Relaxed structures from a DFT study of one H2O molecule in organosilicate glass (SiCOH) with two methyl groups to three Si (modelled as Si27C18O45H54)

They can include metastable forms, forms that only their symmetry keeps from distorting, and reference structures, such as a clean host or a free molecule. Many lattices were held, and may come from another functional. Learned potentials proposed many of the starting structures, and made any amorphous part.

A cell of the film with one added H2O (18 C, 56 H, 46 O and 27 Si atoms), relaxed in r2SCAN+rVV10:
147
Lattice="12.0142 -0.9735 0.2358 -0.9962 12.2226 0.3549 0.2379 0.334 12.0871" pbc="T T T"
H 6.106 2.827 0.279
O 0.535 6.039 0.344
H 3.711 1.594 0.517
Si 2.041 5.491 0.576
H 7.781 2.562 0.791
O 4.088 8.736 0.946
Si 11.216 5.415 1.441
H 9.966 9.712 1.373
H 9.22 11.303 1.558
O 7.965 6.031 1.796
H -0.424 8.748 1.883
C 9.733 10.503 2.094
O 2.335 5.408 2.16
O 10.756 4.099 2.28
H 11.388 1.03 2.438
O 5.767 7.328 2.407
C -0.544 7.781 2.381
Si 4.625 8.472 2.432
H 10.679 10.911 2.458
H 9.672 1.365 2.646
Si 7.275 7.004 2.874
H 1.551 9.776 2.887
H 0.336 7.605 3.01
O 8.1 8.377 3.032
O 5.207 9.86 3.023
C 10.647 1.423 3.14
H 3.355 2.729 3.318
H 10.608 6.876 3.289
O 3.431 7.968 3.394
H 0.722 11.251 3.407
H 7.43 3.578 3.474
Si 8.722 9.816 3.467
Si 11.04 3.164 3.586
Si 2.106 4.831 3.663
C 1.502 10.533 3.674
H 2.46 11.064 3.677
O 0.587 4.284 3.787
H 5.741 0.332 3.86
H 7.713 1.872 3.873
H 4.376 4.054 3.905
O 7.488 10.796 3.913
H 10.621 0.771 4.019
C 3.396 3.572 4.015
H 1.058 2.031 4.173
C 7.459 2.85 4.292
O 7.254 6.186 4.263
Si 5.961 10.428 4.353
H 0.613 0.361 4.556
C 6.03 -0.356 4.661
H 6.452 2.781 4.717
O 2.27 6.058 4.728
O 10.13 3.664 4.837
O 9.651 9.581 4.782
H 2.264 0.922 4.859
C 1.213 1.219 4.881
Si 3.085 7.435 4.883
H 3.32 3.19 5.036
Si 1.161 9.763 5.314
H 6.609 0.203 5.4
O -0.322 9.104 5.373
O 6.045 9.238 5.471
H 4.118 11.514 5.507
Si 8.696 3.372 5.557
O 9.324 7.077 5.634
O 2.205 8.556 5.633
Si 7.939 6.256 5.73
O 4.428 7.194 5.761
Si 10.131 8.459 5.837
O 8.215 4.767 6.265
Si 5.636 8.028 6.457
O 1.306 10.866 6.491
Si 0.66 1.672 6.571
H 7.686 11.373 6.558
O 8.843 2.257 6.718
H 4.951 4.894 6.713
O 6.896 7.032 6.694
O 11.064 0.858 6.806
O 1.335 3.058 7.109
H 5.703 3.361 7.178
O 9.904 9.038 7.327
H 1.217 6.182 7.363
Si 9.59 1.02 7.471
H 3.975 3.62 7.455
C 4.955 4.106 7.472
O 1.079 0.475 7.614
C 7.664 11.674 7.61
H 2.871 5.739 7.783
O 5.218 8.572 7.921
H 6.62 11.744 7.933
H 4.102 0.097 8.033
Si 0.942 11.305 8.017
C 1.835 5.702 8.129
H 11.033 6.292 8.188
H 8.15 10.871 8.172
Si 1.22 3.997 8.444
O -0.008 10.163 8.692
Si 10.491 8.603 8.792
H 9.446 6.392 8.949
C 2.512 11.571 8.926
H 1.756 6.299 9.046
C 10.471 6.779 8.993
H 3.107 10.654 8.998
O 9.731 1.36 9.058
O 11.682 3.125 9.13
Si 5.405 4.72 9.156
O 5.37 6.339 9.292
Si 5.582 7.927 9.378
O 6.896 4.173 9.479
O 2.043 3.221 9.624
H 0.794 0.617 9.739
O 7.112 8.304 9.746
H 10.907 6.454 9.944
O 9.552 9.369 9.893
H 2.32 11.948 9.932
Si 10.432 2.524 9.97
O 9.381 3.742 10.168
O 4.421 4.136 10.308
O 4.583 8.587 10.462
H 1.489 9.059 10.549
H 7.091 11.255 10.537
Si 7.912 4.095 10.734
Si 8.17 9.072 10.718
Si 3.084 3.409 10.86
H 11 10.688 10.854
O -0.373 12.332 10.904
H 4.167 1.213 11.004
O 7.959 5.593 11.373
C 7.482 10.648 11.359
H 11.61 1.018 11.539
C 1.997 9.335 11.478
H 2.139 10.418 11.477
C 3.473 1.785 11.627
H 7.301 1.869 11.62
C 10.928 1.871 11.612
Si 3.577 8.439 11.727
H 2.566 1.187 11.767
O 8.576 8.079 11.945
H 8.255 11.237 11.86
C 7.345 2.891 12.013
O 2.415 4.371 11.992
O 3.325 6.849 11.982
H 6.666 10.463 12.066
H 10.039 1.55 12.167
H 11.41 2.665 12.193
H 1.32 9.097 12.305
O 10.333 6.121 12.411
Si 8.773 6.536 12.377

A cell of the film with one added H2O (18 C, 56 H, 46 O and 27 Si atoms), relaxed in r2SCAN+rVV10:
147
Lattice="12.0142 -0.9735 0.2358 -0.9962 12.2226 0.3549 0.2379 0.334 12.0871" pbc="T T T"
O 0.523 6.176 0.279
H 6.292 2.609 0.388
H 3.618 1.731 0.615
Si 1.988 5.548 0.572
H 7.999 2.446 0.797
O 4.129 8.766 0.957
O 4.992 4.539 1.157
Si 11.213 5.466 1.419
H 10.001 9.721 1.442
H 5.145 5.437 1.49
H 9.23 11.3 1.646
O 7.965 6.014 1.833
H -0.454 8.769 1.963
O 10.808 4.095 2.198
O 2.168 5.442 2.166
C 9.757 10.501 2.171
H 11.399 1.052 2.382
O 5.763 7.301 2.406
C -0.57 7.782 2.421
Si 4.639 8.477 2.449
H 9.672 1.361 2.556
H 10.692 10.921 2.551
Si 7.279 7.002 2.894
H 1.576 9.767 2.948
O 8.094 8.379 3.036
C 10.637 1.432 3.068
H 0.305 7.589 3.051
O 5.246 9.839 3.065
H 3.344 2.811 3.296
H 10.576 6.843 3.325
H 7.249 3.672 3.373
O 3.43 7.964 3.386
H 0.658 11.203 3.431
Si 11 3.174 3.532
Si 8.741 9.788 3.529
H 7.571 1.957 3.681
Si 2.021 4.861 3.674
C 1.471 10.533 3.721
H 2.398 11.118 3.735
O 0.511 4.293 3.847
H 5.744 0.293 3.903
H 10.604 0.779 3.946
H 4.312 4.157 3.887
C 3.351 3.642 4.006
O 7.514 10.767 3.991
H 1.095 2.022 4.075
C 7.314 2.91 4.157
O 7.242 6.215 4.294
Si 5.98 10.403 4.411
H 0.636 0.368 4.51
H 6.32 2.798 4.601
O 10.002 3.682 4.707
O 2.19 6.106 4.721
H 2.282 0.934 4.824
C 1.232 1.236 4.815
O 9.665 9.506 4.836
Si 3.071 7.439 4.879
H 3.292 3.25 5.025
C 5.06 11.848 5.066
H 6.657 0.205 5.418
Si 8.576 3.353 5.424
O -0.303 9.036 5.419
Si 1.155 9.756 5.364
O 6.039 9.198 5.514
H 4.16 11.505 5.591
O 9.322 7.022 5.718
O 4.422 7.14 5.729
O 2.256 8.592 5.654
Si 7.92 6.224 5.766
Si 10.152 8.395 5.905
O 8.145 4.708 6.24
Si 0.64 1.728 6.483
O 8.71 2.159 6.507
Si 5.607 7.97 6.469
O 1.265 10.852 6.548
H 7.836 11.243 6.519
O 11.059 1.023 6.645
O 6.869 6.985 6.734
H 4.92 4.835 6.816
O 1.385 3.063 7.06
H 5.745 3.332 7.248
Si 9.577 1.043 7.314
H 1.252 6.192 7.306
O 9.952 8.992 7.387
O 0.924 0.498 7.519
C 7.791 11.613 7.547
H 4.013 3.518 7.57
C 4.973 4.042 7.567
H 2.908 5.755 7.725
O 5.143 8.483 7.929
H 6.745 11.625 7.871
H 3.961 0.339 8.006
Si 0.86 11.398 8.033
C 1.873 5.716 8.071
H 8.336 10.895 8.166
H 11.189 6.344 8.29
Si 1.268 4.008 8.388
O -0.017 10.264 8.807
O 9.684 1.458 8.883
Si 10.518 8.621 8.882
C 2.409 11.807 8.929
H 1.792 6.313 8.988
O 11.727 3.131 9.069
H 9.6 6.353 9.052
C 10.6 6.8 9.095
H 3.054 10.932 9.056
Si 5.446 4.669 9.24
O 5.415 6.288 9.367
Si 5.567 7.888 9.388
O 2.113 3.262 9.575
O 6.922 4.084 9.566
O 7.09 8.313 9.709
Si 10.464 2.5 9.863
O 9.511 9.342 9.935
H 2.188 12.231 9.912
H 11.053 6.504 10.046
O 9.461 3.725 10.214
O 4.459 4.139 10.432
O 4.583 8.565 10.474
H 7.209 11.325 10.55
H 1.505 9.116 10.591
Si 8.12 9.061 10.725
Si 7.977 4.016 10.795
Si 3.053 3.453 10.884
H 11.655 0.777 11.143
H 4.064 1.223 11.162
C 11.015 1.631 11.39
O 7.968 5.518 11.426
H 2.257 10.483 11.431
C 7.422 10.631 11.37
C 2.043 9.412 11.496
H 7.538 1.742 11.625
C 3.382 1.857 11.736
Si 3.592 8.467 11.751
H 2.459 1.297 11.922
O 2.312 4.449 11.936
H 6.494 10.453 11.923
H 10.156 1.261 11.958
H 11.58 2.313 12.036
O 3.331 6.886 12.038
O 8.449 8.05 11.961
H 8.134 11.121 12.04
C 7.52 2.75 12.054
H 5.153 4.976 12.283
H 1.374 9.257 12.348
O 10.315 6.199 12.418
Si 8.738 6.525 12.4

A cell of the film with one added H2O (18 C, 56 H, 46 O and 27 Si atoms), relaxed in r2SCAN+rVV10:
147
Lattice="12.0142 -0.9735 0.2358 -0.9962 12.2226 0.3549 0.2379 0.334 12.0871" pbc="T T T"
O 0.542 6.08 0.344
H 1.133 8.828 0.303
H 3.627 1.583 0.484
H 6.171 3.097 0.56
Si 2.035 5.503 0.582
H 7.852 2.684 0.931
O 4.138 8.702 0.942
Si 11.217 5.426 1.442
H 9.976 9.684 1.363
H 9.164 11.243 1.533
O 7.94 6.025 1.75
H -0.439 8.731 1.972
C 9.726 10.479 2.073
O 10.753 4.075 2.224
O 2.332 5.424 2.164
H 11.404 1.023 2.398
C -0.553 7.746 2.435
Si 4.639 8.457 2.444
H 10.656 10.935 2.424
O 5.766 7.299 2.462
H 9.682 1.334 2.612
Si 7.29 6.979 2.869
H 1.571 9.785 2.931
O 8.12 8.35 3.016
O 5.232 9.846 3.023
C 10.659 1.408 3.101
H 0.324 7.559 3.063
H 3.385 2.777 3.339
H 10.596 6.813 3.341
H 7.371 3.637 3.429
O 3.423 7.98 3.392
H 0.721 11.252 3.447
Si 11.032 3.154 3.543
Si 8.747 9.781 3.464
Si 2.087 4.853 3.667
C 1.512 10.546 3.714
H 2.462 11.091 3.715
H 7.656 1.921 3.779
O 0.571 4.292 3.764
H 5.765 0.306 3.864
O 7.517 10.758 3.926
H 10.646 0.757 3.981
C 3.393 3.616 4.041
H 4.362 4.122 3.951
H 1.094 2.036 4.129
C 7.411 2.889 4.227
O 7.325 6.154 4.251
Si 5.984 10.404 4.36
H 0.645 0.375 4.547
H 6.412 2.807 4.668
O 2.224 6.091 4.723
O 10.101 3.654 4.775
O 9.695 9.538 4.762
H 2.292 0.941 4.851
C 1.242 1.24 4.857
Si 3.084 7.442 4.883
C 5.072 11.852 5.024
H 3.307 3.227 5.059
H 6.663 0.198 5.389
O -0.287 9.069 5.385
Si 1.181 9.768 5.353
Si 8.666 3.358 5.493
O 6.052 9.203 5.468
H 4.168 11.509 5.54
Si 7.969 6.234 5.736
O 9.349 7.066 5.686
O 4.436 7.153 5.734
O 2.252 8.58 5.66
Si 10.171 8.445 5.853
O 8.228 4.737 6.261
Si 5.636 7.988 6.444
Si 0.674 1.709 6.54
O 1.287 10.86 6.539
H 7.798 11.26 6.477
O 8.798 2.195 6.606
O 11.077 0.905 6.745
H 5.28 4.777 6.729
O 6.898 6.995 6.681
O 1.335 3.105 7.074
H 5.519 3.132 7.337
H 1.145 6.21 7.301
O 9.964 9.071 7.322
Si 9.58 0.984 7.36
H 3.915 3.868 7.388
C 4.982 4.073 7.511
C 7.721 11.602 7.514
O 1.071 0.525 7.586
H 2.787 5.823 7.814
H 6.665 11.658 7.797
O 5.207 8.52 7.907
H 4.111 0.151 8.076
C 1.735 5.758 8.105
H 8.211 10.843 8.131
Si 0.927 11.365 8.051
H 11.079 6.376 8.246
Si 1.164 4.035 8.407
Si 10.487 8.68 8.827
O -0.025 10.26 8.781
O 9.643 1.339 8.96
H 1.591 6.36 9.01
H 9.479 6.448 8.989
C 10.496 6.854 9.042
H 3.089 10.71 9.025
C 2.5 11.63 8.951
O 11.606 3.107 9.052
Si 5.399 4.697 9.197
H 6.634 2.106 9.255
O 5.399 6.31 9.315
H 7.669 1.003 9.369
O 6.708 1.143 9.357
Si 5.571 7.908 9.375
O 1.98 3.306 9.617
O 6.867 4.089 9.573
O 7.088 8.301 9.758
Si 10.403 2.442 9.907
O 9.474 9.433 9.854
H 10.929 6.545 9.999
H 2.32 12.006 9.959
O 9.348 3.614 10.269
O 4.381 4.138 10.328
O 4.553 8.569 10.438
H 1.476 9.097 10.625
H 6.714 11.103 10.642
Si 8.133 9.106 10.712
Si 7.909 4.092 10.825
Si 3.025 3.428 10.851
H 4.119 1.235 10.964
H 11.644 0.77 11.219
O 8.023 5.641 11.299
C 11.014 1.638 11.444
C 7.391 10.652 11.374
C 2.024 9.361 11.534
H 2.223 10.436 11.511
C 3.406 1.785 11.585
H 8.169 11.384 11.609
H 2.505 1.177 11.712
Si 3.59 8.429 11.734
H 7.148 2.006 11.892
O 8.582 8.122 11.937
H 11.604 2.349 12.035
O 2.378 4.372 12.012
O 3.332 6.838 11.978
H 10.175 1.305 12.063
C 7.337 3.034 12.221
H 6.807 10.457 12.28
O 10.349 6.178 12.417
Si 8.787 6.579 12.351

A cell of the film with one added H2O (18 C, 56 H, 46 O and 27 Si atoms), relaxed in r2SCAN+rVV10:
147
Lattice="12.0142 -0.9735 0.2358 -0.9962 12.2226 0.3549 0.2379 0.334 12.0871" pbc="T T T"
O 0.54 6.086 0.305
H 1.119 8.901 0.312
H 3.544 1.569 0.538
H 7.726 2.318 0.638
Si 2.039 5.533 0.574
H 6.084 0.546 0.855
O 4.128 8.807 0.975
Si 11.225 5.416 1.429
H 9.98 9.732 1.432
O 5.586 0.237 1.622
H 9.229 11.321 1.637
O 7.981 6.022 1.858
H -0.448 8.73 1.942
H 4.764 11.508 2.047
O 10.79 4.064 2.222
O 2.275 5.398 2.162
C 9.75 10.517 2.161
H 11.394 1.022 2.408
O 5.79 7.362 2.419
C -0.535 7.745 2.411
Si 4.64 8.492 2.464
H 10.693 10.927 2.533
H 9.671 1.345 2.609
Si 7.287 7.019 2.91
H 1.601 9.793 2.947
H 0.365 7.572 3.013
C 10.645 1.408 3.106
O 8.128 8.383 3.052
O 5.204 9.883 3.086
H 3.378 2.765 3.338
H 10.634 6.802 3.343
H 7.338 3.656 3.384
O 3.438 7.966 3.399
H 0.663 11.214 3.43
Si 8.74 9.81 3.527
Si 11.022 3.151 3.553
H 7.594 1.933 3.724
Si 2.066 4.838 3.674
C 1.48 10.551 3.727
O 0.551 4.28 3.813
H 2.397 11.149 3.751
H 4.346 4.12 3.936
H 5.712 0.282 4.029
H 10.62 0.756 3.984
C 3.381 3.608 4.035
O 7.499 10.78 3.974
H 1.085 2.011 4.102
C 7.367 2.903 4.179
O 7.231 6.227 4.308
Si 5.978 10.415 4.439
H 0.623 0.36 4.54
H 6.365 2.832 4.613
O 2.218 6.086 4.717
H 2.272 0.92 4.844
C 1.223 1.225 4.842
O 10.059 3.663 4.756
O 9.66 9.555 4.841
Si 3.07 7.437 4.889
H 3.306 3.225 5.056
C 5.066 11.828 5.169
O -0.323 9.05 5.392
Si 1.142 9.758 5.357
H 6.686 0.172 5.511
Si 8.618 3.355 5.455
O 6.071 9.169 5.492
O 2.224 8.576 5.649
O 9.298 7.066 5.723
H 4.197 11.452 5.723
Si 7.916 6.236 5.777
O 4.409 7.16 5.763
Si 10.141 8.432 5.898
O 8.181 4.724 6.242
Si 0.649 1.722 6.515
Si 5.614 7.978 6.483
O 8.737 2.176 6.557
O 1.239 10.836 6.557
H 7.809 11.243 6.579
O 11.06 0.977 6.708
H 4.957 4.882 6.725
O 6.856 6.97 6.759
O 1.366 3.089 7.051
H 5.708 3.35 7.189
H 1.209 6.22 7.256
Si 9.576 1.039 7.366
O 9.958 9.035 7.38
H 3.984 3.613 7.481
C 4.964 4.097 7.487
O 0.989 0.518 7.563
C 7.763 11.622 7.605
H 2.869 5.805 7.693
O 5.17 8.541 7.932
H 6.717 11.646 7.925
H 4.021 0.234 8.015
C 1.831 5.759 8.031
Si 0.873 11.38 8.052
H 8.301 10.903 8.229
H 11.152 6.362 8.285
Si 1.244 4.05 8.368
O -0.039 10.275 8.831
O 9.677 1.462 8.935
H 1.739 6.365 8.941
Si 10.494 8.645 8.88
C 2.451 11.708 8.929
O 11.701 3.163 9.049
H 9.548 6.388 9.015
H 3.065 10.805 9.016
C 10.554 6.821 9.081
Si 5.428 4.715 9.165
O 5.281 6.326 9.341
O 6.964 4.259 9.435
Si 5.526 7.912 9.399
O 2.087 3.329 9.565
O 7.061 8.259 9.763
Si 10.459 2.539 9.876
O 9.466 9.359 9.918
H 2.267 12.107 9.927
H 10.984 6.513 10.039
O 9.446 3.763 10.209
O 4.514 4.042 10.332
O 4.551 8.621 10.477
H 1.482 9.147 10.637
H 7.132 11.275 10.593
Si 7.942 4.076 10.711
Si 8.105 9.035 10.743
Si 3.093 3.439 10.833
H 4.014 1.17 11.045
H 11.669 0.86 11.196
H 7.359 1.779 11.292
C 11.027 1.718 11.424
C 7.382 10.588 11.409
O 7.943 5.507 11.478
C 2.018 9.426 11.548
H 2.212 10.502 11.516
C 3.338 1.801 11.63
H 2.387 1.268 11.742
C 7.338 2.737 11.829
Si 3.585 8.5 11.773
O 2.448 4.443 11.941
H 10.173 1.358 12.008
H 11.592 2.419 12.048
O 8.505 8.035 11.967
H 6.47 10.378 11.978
H 6.31 2.942 12.144
O 3.341 6.918 12.057
H 8.095 11.096 12.064
O 10.326 6.146 12.426
Si 8.755 6.51 12.425

A cell of the film with one added H2O (18 C, 56 H, 46 O and 27 Si atoms), relaxed in r2SCAN+rVV10:
147
Lattice="12.0142 -0.9735 0.2358 -0.9962 12.2226 0.3549 0.2379 0.334 12.0871" pbc="T T T"
H 6.322 2.754 0.337
O 10.19 5.887 0.416
H 1.122 8.816 0.444
H 3.522 1.721 0.607
Si 2.08 5.453 0.609
O 0.581 6.073 0.617
H 8.017 2.53 0.807
O 4.195 8.79 0.904
H 9.862 9.719 1.308
H 9.016 11.263 1.472
Si 11.2 5.439 1.616
O 8.007 6.057 1.811
C 9.615 10.524 2.009
O 2.503 5.062 2.114
H -0.396 8.722 2.164
O 10.664 4.088 2.34
H 10.545 11.007 2.32
H 11.347 1.02 2.384
O 5.769 7.308 2.406
Si 4.651 8.478 2.409
H 9.632 1.36 2.605
C 11.398 6.777 2.852
Si 7.275 7.002 2.882
H 1.621 9.757 2.979
C 10.608 1.391 3.1
O 8.072 8.389 3.051
O 5.234 9.837 3.064
H 0.179 7.51 3.33
O 3.407 7.967 3.306
H 7.486 3.595 3.449
H 10.475 6.872 3.431
H 0.641 11.159 3.438
Si 8.711 9.828 3.45
H 3.397 2.579 3.582
Si 11.024 3.11 3.6
O 0.589 4.221 3.721
Si 2.137 4.698 3.655
C 1.473 10.522 3.746
H 2.379 11.137 3.77
H 5.752 0.314 3.889
H 7.722 1.886 3.872
H 10.577 0.709 3.955
O 7.496 10.787 3.984
H 1.014 1.895 4.082
C 3.358 3.456 4.235
H 4.346 3.933 4.216
C 7.484 2.875 4.275
O 7.254 6.174 4.264
Si 5.965 10.408 4.405
H 0.519 0.238 4.456
O 2.265 6.03 4.585
H 6.469 2.832 4.684
O 9.742 9.588 4.684
H 2.168 0.77 4.823
C 1.123 1.084 4.801
Si 3.076 7.401 4.792
O 10.176 3.582 4.902
C 5.034 11.853 5.052
H 3.157 3.126 5.257
H 6.605 0.193 5.437
Si 1.155 9.72 5.379
O -0.34 9.087 5.454
O 6.037 9.223 5.528
H 4.114 11.508 5.539
Si 8.703 3.368 5.569
O 9.275 7.146 5.638
O 2.189 8.483 5.586
Si 7.932 6.263 5.733
O 4.429 7.157 5.657
Si 10.119 8.509 5.825
O 8.264 4.784 6.258
Si 5.593 7.971 6.449
Si 0.531 1.546 6.475
O 10.939 0.788 6.645
O 1.34 10.755 6.61
O 8.764 2.26 6.745
O 6.854 6.979 6.702
H 5.123 4.748 6.753
H 7.489 11.318 6.789
O 1.236 2.91 7.016
H 2.894 5.3 6.985
H 1.375 6.151 7.245
H 5.926 3.26 7.276
O 9.836 9.169 7.268
O 0.881 0.355 7.525
Si 9.554 1.029 7.463
H 4.179 3.444 7.494
C 5.135 3.975 7.527
C 2.117 5.501 7.722
H 7.522 -0.334 7.816
C 7.544 11.724 7.803
O 5.133 8.456 7.918
H 10.69 6.315 8.136
Si 0.8 11.247 8.075
H 3.853 0.189 8.241
Si 1.332 3.938 8.273
H 8.024 10.96 8.42
H 2.547 6.06 8.558
H 9.039 6.58 8.725
O -0.161 10.109 8.739
Si 10.308 8.665 8.761
C 10.091 6.845 8.884
O 9.904 1.444 8.998
O 11.843 3.28 9.076
C 2.271 11.633 9.099
Si 5.5 4.641 9.212
H 2.914 10.758 9.24
O 5.345 6.253 9.346
Si 5.482 7.854 9.396
O 2.167 3.184 9.46
H 0.312 6.273 9.491
O 7.016 4.171 9.552
O 6.983 8.265 9.829
O 9.35 9.445 9.821
Si 10.618 2.588 9.905
H 10.394 6.47 9.864
O 0.827 6.949 9.956
H 1.974 12.018 10.076
O 9.552 3.772 10.204
O 4.526 3.996 10.348
O 4.432 8.534 10.417
Si 8.06 9.077 10.74
Si 3.079 3.414 10.786
Si 8.069 4.09 10.774
H 1.413 9.177 10.758
H 6.585 11.027 10.75
H 0.499 6.912 10.867
H 3.97 1.153 11.189
H 11.88 0.985 11.271
O 8.1 5.582 11.412
C 7.333 10.618 11.437
C 11.215 1.831 11.473
H 7.536 1.837 11.635
H 8.109 11.377 11.572
C 3.307 1.842 11.719
C 1.983 9.398 11.665
H 2.187 10.472 11.708
O 2.326 4.482 11.759
Si 3.555 8.46 11.777
H 2.353 1.335 11.898
O 8.601 8.1 11.935
C 7.561 2.853 12.045
H 10.371 1.466 12.066
H 11.762 2.563 12.076
O 3.344 6.89 12.139
Si 8.848 6.58 12.408
H 6.838 10.44 12.397

A cell of the film with one added H2O (18 C, 56 H, 46 O and 27 Si atoms), relaxed in r2SCAN+rVV10:
147
Lattice="12.0142 -0.9735 0.2358 -0.9962 12.2226 0.3549 0.2379 0.334 12.0871" pbc="T T T"
H 1.22 8.95 0.424
O 10.265 5.955 0.451
H 3.231 1.863 0.616
H 6.264 3.029 0.589
Si 2.148 5.622 0.701
O 0.731 6.39 0.823
H 7.946 2.56 0.876
O 4.242 8.847 0.931
H 10.094 9.723 1.373
H 9.351 11.314 1.583
Si 11.265 5.588 1.697
O 8.016 6.019 1.77
C 9.855 10.501 2.107
O 2.657 5.15 2.152
H 11.497 1.085 2.295
O 10.793 4.171 2.328
H -0.477 8.858 2.313
O 5.841 7.345 2.408
Si 4.717 8.508 2.428
H 9.777 1.437 2.457
H 10.794 10.902 2.501
Si 7.35 7.008 2.854
C 10.733 1.446 2.991
C 11.291 6.902 2.961
O 8.193 8.374 2.976
H 1.654 9.745 2.989
O 5.29 9.868 3.078
H 7.626 3.699 3.282
O 3.479 7.979 3.324
H 10.324 6.968 3.462
H 0.015 7.627 3.494
Si 8.826 9.792 3.458
H 0.717 11.178 3.45
H 7.802 1.966 3.629
H 3.501 2.62 3.572
Si 11.132 3.149 3.559
O 0.695 4.261 3.697
Si 2.244 4.738 3.678
H 5.814 0.274 3.842
H 10.663 0.741 3.825
C 1.534 10.519 3.753
H 2.456 11.11 3.764
O 7.599 10.769 3.918
H 1.077 1.913 4.036
C 7.575 2.942 4.071
C 3.455 3.483 4.243
H 4.442 3.962 4.245
O 7.361 6.211 4.252
H 0.575 0.266 4.446
H 6.544 2.903 4.437
Si 6.076 10.419 4.394
O 2.343 6.051 4.639
C 6.174 -0.334 4.678
H 2.229 0.798 4.793
C 1.184 1.116 4.771
Si 3.153 7.428 4.817
O 9.756 9.523 4.762
O 10.251 3.573 4.856
H 6.795 0.299 5.316
H 3.24 3.139 5.256
Si 8.746 3.326 5.444
Si 1.228 9.741 5.398
O -0.256 9.087 5.502
O 6.163 9.206 5.49
O 2.277 8.517 5.612
H 4.307 11.569 5.619
Si 8.003 6.223 5.742
O 9.372 7.076 5.732
O 4.507 7.182 5.674
Si 10.192 8.458 5.894
O 8.289 4.709 6.2
Si 0.604 1.611 6.444
Si 5.695 7.984 6.44
H 7.805 11.122 6.388
O 8.74 2.117 6.515
O 11.01 0.813 6.637
O 1.423 10.801 6.605
O 6.92 6.949 6.704
H 4.684 4.987 6.881
H 0.963 6.065 6.939
O 1.353 2.972 6.954
H 5.807 3.649 7.149
Si 9.511 0.889 7.272
O 9.94 9.122 7.339
C 7.666 11.503 7.401
O 0.974 0.427 7.502
H 4.094 3.471 7.572
C 4.937 4.171 7.562
H 2.589 5.778 7.564
H 6.597 11.546 7.631
C 1.524 5.701 7.806
O 5.232 8.515 7.895
H 8.131 10.775 8.072
Si 0.913 11.341 8.063
H 3.972 0.308 8.157
Si 1.043 3.978 8.215
H 10.943 6.38 8.167
O 11.474 2.837 8.723
H 1.307 6.353 8.658
Si 10.471 8.691 8.83
O -0.016 10.209 8.782
O 9.526 1.187 8.868
H 9.411 6.479 9.043
C 10.434 6.867 9.007
C 2.405 11.76 9.043
H 3.06 10.895 9.192
Si 5.345 4.749 9.268
O 5.339 6.365 9.41
Si 5.563 7.952 9.392
O 1.88 3.427 9.514
Si 10.339 2.308 9.748
O 6.801 4.176 9.671
O 7.085 8.327 9.777
H 10.956 6.548 9.912
O 9.488 9.449 9.88
H 2.126 12.165 10.018
O 9.279 3.478 10.097
O 4.285 4.179 10.365
O 4.545 8.67 10.425
H 1.464 9.112 10.749
Si 8.153 9.099 10.738
H 7.262 11.367 10.653
Si 2.846 3.591 10.799
Si 7.946 4.029 10.801
O 11.796 4.445 10.806
H 11.491 0.522 10.971
H 3.736 1.329 11.189
H 0.526 5.203 11.15
C 10.951 1.434 11.254
H 11.235 5.062 11.298
O 8.265 5.534 11.346
C 7.428 10.627 11.445
H 2.241 10.51 11.509
C 2.057 9.437 11.609
C 3.05 2.003 11.709
H 2.091 1.49 11.839
O 2.154 4.668 11.833
Si 3.647 8.537 11.77
H 10.087 1.131 11.857
H 7.176 1.941 11.857
H 11.596 2.06 11.874
O 8.619 8.075 11.923
H 6.474 10.421 11.941
O 3.447 6.953 12.103
C 7.401 2.957 12.199
H 8.106 11.076 12.176
Si 8.9 6.561 12.385
